Relaxed surfaces of InGaP2 (P-4m2)

Miller indices refer to the conventional cell with roughly a = 4.0 Å, c = 5.8 Å. A slab's termination, or an adsorbate's site, needn't be the most stable one. Unless it was free, the lattice is the bulk crystal's, which may come from another functional.

A (112) slab (5 Ga, 5 In and 10 P atoms), relaxed in r2SCAN:
20
Lattice="5.6597 0 0 0 8.0452 0 0 0 22.5566" pbc="T T F"
P 4.326 1.944 6.961
P 4.075 6.204 7.163
In 5.383 4.117 7.623
Ga 5.368 0.014 7.726
In 2.963 2.075 9.14
P 1.536 8.014 9.185
Ga 2.943 6.085 9.253
P 1.532 4.171 9.359
P 4.319 6.029 11.227
In 0.097 0.082 11.278
P 4.319 2.181 11.329
Ga 0.096 4.105 11.278
P 1.532 4.039 13.197
Ga 2.943 2.124 13.303
P 1.536 0.196 13.371
In 2.963 6.135 13.416
Ga 5.368 0.151 14.831
In 5.383 4.092 14.933
P 4.075 2.005 15.393
P 4.326 6.266 15.596

A (112) slab with H added as an adsorbate (10 Ga, 1 H, 10 In and 20 P atoms, net moment 1 μB), relaxed in r2SCAN with the first 22 atoms held:
41
Lattice="5.6597 8.0452 0 -5.6597 8.0452 0 0 0 22.5566" pbc="T T F"
P -1.334 1.944 5.711
P -1.334 9.989 5.711
P -1.585 6.204 5.913
P 4.075 6.204 5.913
In -0.276 4.117 6.373
In -0.276 12.163 6.373
Ga -0.291 8.059 6.476
Ga 5.368 8.059 6.476
P -4.124 8.014 7.935
P 1.536 8.014 7.935
In -2.697 10.12 7.89
In 2.963 10.12 7.89
Ga -2.717 6.085 8.003
Ga 2.943 6.085 8.003
P 1.532 4.171 8.109
P 1.532 12.216 8.109
Ga 0.096 4.105 10.028
P -1.341 6.029 9.977
In -5.563 8.127 10.028
In 0.097 8.127 10.028
Ga 0.096 12.15 10.028
P -1.341 14.074 9.977
P -1.343 2.186 10.088
P -1.336 10.226 10.064
P 1.525 4.052 11.965
Ga -2.773 10.166 11.964
P 1.442 12.071 11.998
In -2.75 6.098 12.128
P 1.594 8.199 12.08
Ga 2.915 10.213 12.057
In 3.053 6.083 12.194
P -4.149 8.237 12.151
Ga -0.203 8.043 13.516
Ga 5.311 8.216 13.602
In -0.307 4.097 13.681
P -1.285 10.106 13.84
P 4.04 10.079 14.159
P -1.382 6.262 14.334
In 0.206 12.31 14.268
P 4.298 6.307 14.39
H -2.169 9.799 14.905

A (112) slab with H added as an adsorbate (10 Ga, 1 H, 10 In and 20 P atoms, net moment 1 μB), relaxed in r2SCAN with the first 22 atoms held:
41
Lattice="5.6597 8.0452 0 -5.6597 8.0452 0 0 0 22.5566" pbc="T T F"
P -1.334 1.944 5.711
P -1.334 9.989 5.711
P -1.585 6.204 5.913
P 4.075 6.204 5.913
In -0.276 4.117 6.373
In -0.276 12.163 6.373
Ga -0.291 8.059 6.476
Ga 5.368 8.059 6.476
P -4.124 8.014 7.935
P 1.536 8.014 7.935
In -2.697 10.12 7.89
In 2.963 10.12 7.89
Ga -2.717 6.085 8.003
Ga 2.943 6.085 8.003
P 1.532 4.171 8.109
P 1.532 12.216 8.109
Ga 0.096 4.105 10.028
P -1.341 6.029 9.977
In -5.563 8.127 10.028
In 0.097 8.127 10.028
Ga 0.096 12.15 10.028
P -1.341 14.074 9.977
P -1.334 2.184 10.063
P -1.343 10.227 10.087
P 1.565 4.056 11.923
Ga 2.888 10.174 11.983
P 1.512 12.097 11.972
In -2.719 6.163 12.145
P -4.17 8.24 12.115
P 1.538 8.228 12.13
Ga -2.732 10.13 12.066
In 3.03 6.153 12.191
Ga -0.299 8.228 13.576
In -0.205 4.264 13.674
In -0.311 12.142 13.719
P -1.263 1.992 13.794
Ga -5.532 8.046 14.098
P -1.598 10.047 14.16
P 4.297 6.242 14.381
P -1.375 6.324 14.359
H -4.65 8.325 15.343

A (112) slab with H added as an adsorbate (10 Ga, 1 H, 10 In and 20 P atoms, net moment 1 μB), relaxed in r2SCAN with the first 22 atoms held:
41
Lattice="5.6597 8.0452 0 -5.6597 8.0452 0 0 0 22.5566" pbc="T T F"
P -1.334 1.944 5.711
P -1.334 9.989 5.711
P -1.585 6.204 5.913
P 4.075 6.204 5.913
In -0.276 4.117 6.373
In -0.276 12.163 6.373
Ga -0.291 8.059 6.476
Ga 5.368 8.059 6.476
P -4.124 8.014 7.935
P 1.536 8.014 7.935
In -2.697 10.12 7.89
In 2.963 10.12 7.89
Ga -2.717 6.085 8.003
Ga 2.943 6.085 8.003
P 1.532 4.171 8.109
P 1.532 12.216 8.109
Ga 0.096 4.105 10.028
P -1.341 6.029 9.977
In -5.563 8.127 10.028
In 0.097 8.127 10.028
Ga 0.096 12.15 10.028
P -1.341 14.074 9.977
P -1.333 2.18 10.056
P -1.344 10.231 10.086
P 1.45 4.027 11.99
Ga 2.899 10.181 11.981
P 1.522 12.101 11.959
In 2.924 6.108 12.138
P -4.063 8.202 12.077
P 1.528 8.245 12.141
Ga -2.738 10.206 12.065
In -2.615 6.088 12.193
Ga 5.447 8.08 13.52
Ga -0.323 8.216 13.6
In -0.305 12.136 13.683
P -1.237 2.112 13.786
In 0.217 4.291 14.248
P -1.609 10.066 14.16
P 4.294 6.271 14.333
P -1.331 6.293 14.362
H 1.261 3.966 15.578

A (112) slab (10 Ga, 10 In and 20 P atoms), relaxed in r2SCAN with the first 22 atoms held:
40
Lattice="5.6597 8.0452 0 -5.6597 8.0452 0 0 0 22.5566" pbc="T T F"
P -1.334 1.944 5.711
P -1.334 9.989 5.711
P -1.585 6.204 5.913
P 4.075 6.204 5.913
In -0.276 4.117 6.373
In -0.276 12.163 6.373
Ga -0.291 8.059 6.476
Ga 5.368 8.059 6.476
P -4.124 8.014 7.935
P 1.536 8.014 7.935
In -2.697 10.12 7.89
In 2.963 10.12 7.89
Ga -2.717 6.085 8.003
Ga 2.943 6.085 8.003
P 1.532 4.171 8.109
P 1.532 12.216 8.109
Ga 0.096 4.105 10.028
P -1.341 6.029 9.977
In -5.563 8.127 10.028
In 0.097 8.127 10.028
Ga 0.096 12.15 10.028
P -1.341 14.074 9.977
P -1.34 2.182 10.08
P -1.34 10.228 10.08
P 1.531 4.036 11.951
P 1.531 12.08 11.951
P -4.122 8.242 12.118
P 1.537 8.242 12.119
Ga -2.713 10.17 12.059
Ga 2.947 10.169 12.059
In -2.703 6.133 12.163
In 2.956 6.134 12.163
Ga -0.29 8.194 13.577
Ga 5.371 8.194 13.578
In -0.279 4.093 13.686
In -0.281 12.137 13.683
P -1.58 10.046 14.15
P 4.081 10.046 14.151
P -1.34 6.268 14.338
P 4.32 6.268 14.339

A (104) slab (16 Ga, 16 In and 32 P atoms), relaxed in r2SCAN+rVV10 with the first 24 atoms held:
64
Lattice="7.9772 0 0 0 16.9422 0 0 0 24.4052" pbc="T T F"
P 0 3.275 10.41
P 3.989 3.275 10.41
Ga 1.994 16.023 10.525
Ga 5.983 16.023 10.525
In 0 5.674 11.196
In 3.989 5.674 11.196
P 1.994 9.951 11.311
P 5.983 9.951 11.311
P 0 16.461 11.752
P 3.989 16.461 11.752
Ga 1.994 12.267 11.867
Ga 5.983 12.267 11.867
In 0 1.918 12.538
In 3.989 1.918 12.538
P 1.994 6.195 12.654
P 5.983 6.195 12.654
P 0 12.705 13.094
P 3.989 12.705 13.094
Ga 1.994 8.511 13.209
Ga 5.983 8.511 13.209
In 0 15.104 13.88
In 3.989 15.104 13.88
P 1.994 2.439 13.996
P 5.983 2.439 13.996
P 1.143 4.156 7.254
P 6.839 4.161 7.253
P 4.85 10.92 7.594
P 7.095 10.95 7.58
In 3.997 15.975 7.732
In 7.969 16.013 7.74
Ga 1.85 6.097 8.297
Ga 6.138 6.107 8.291
P 2 0.449 8.539
P 5.977 0.463 8.548
In 4.067 13.175 8.507
In 7.869 13.226 8.458
P 3.99 6.995 8.939
Ga 1.925 2.795 9.14
Ga 6.051 2.803 9.14
P 0.008 7.272 9.137
In 4.041 9.631 9.715
In 7.935 9.809 9.748
P 1.977 13.643 9.925
P 5.979 13.756 10.061
Ga 1.996 4.736 14.453
Ga 5.948 4.766 14.479
P 3.98 8.726 14.521
P 0.012 8.754 14.52
In 0.021 11.202 15.19
In 3.989 11.176 15.17
P 1.994 15.815 15.395
P 5.985 15.808 15.397
P 3.964 5.039 15.829
P 7.965 5.02 15.813
Ga 2.005 13.747 16.163
Ga 5.983 13.734 16.151
Ga 2.02 2.384 16.313
Ga 5.987 2.399 16.312
In 1.133 7.4 16.627
P 5.985 11.648 16.776
P 2.012 11.664 16.797
In 4.29 7.585 17.133
P 0.019 3.281 17.263
P 3.998 3.292 17.28

A (114) slab (8 Ga, 8 In and 16 P atoms), relaxed in r2SCAN+rVV10:
32
Lattice="5.6407 0 0 0 12.6399 0 0 0 24.2969" pbc="T T F"
P 2.136 11.305 7.466
P 1.599 2.958 7.97
In 4.602 7.311 8.072
Ga 2.712 0.873 8.194
P 3.789 9.961 8.376
In 2.769 5.036 8.955
Ga 0.15 11.24 8.975
P 4.583 0.604 9.499
P 1.284 7.109 9.569
In 0.202 2.712 10.113
Ga 2.756 8.92 10.323
P 1.376 10.707 10.907
P 4.297 4.557 10.965
In 2.866 0.069 11.372
Ga 0.084 6.407 11.507
P 4.273 8.208 12.067
P 1.453 2.021 12.23
Ga 2.904 3.823 12.79
In 0.046 10.161 12.925
P 1.477 5.673 13.332
P 4.196 12.163 13.39
Ga 5.577 1.31 13.973
In 3.022 7.518 14.184
P 4.105 3.121 14.728
P 1.763 9.625 14.798
In 5.589 5.194 15.342
Ga 2.97 11.629 15.321
P 0.969 0.269 15.921
Ga 5.532 9.357 16.103
In 1.781 2.919 16.225
P 4.419 7.272 16.327
P 4.956 11.565 16.831
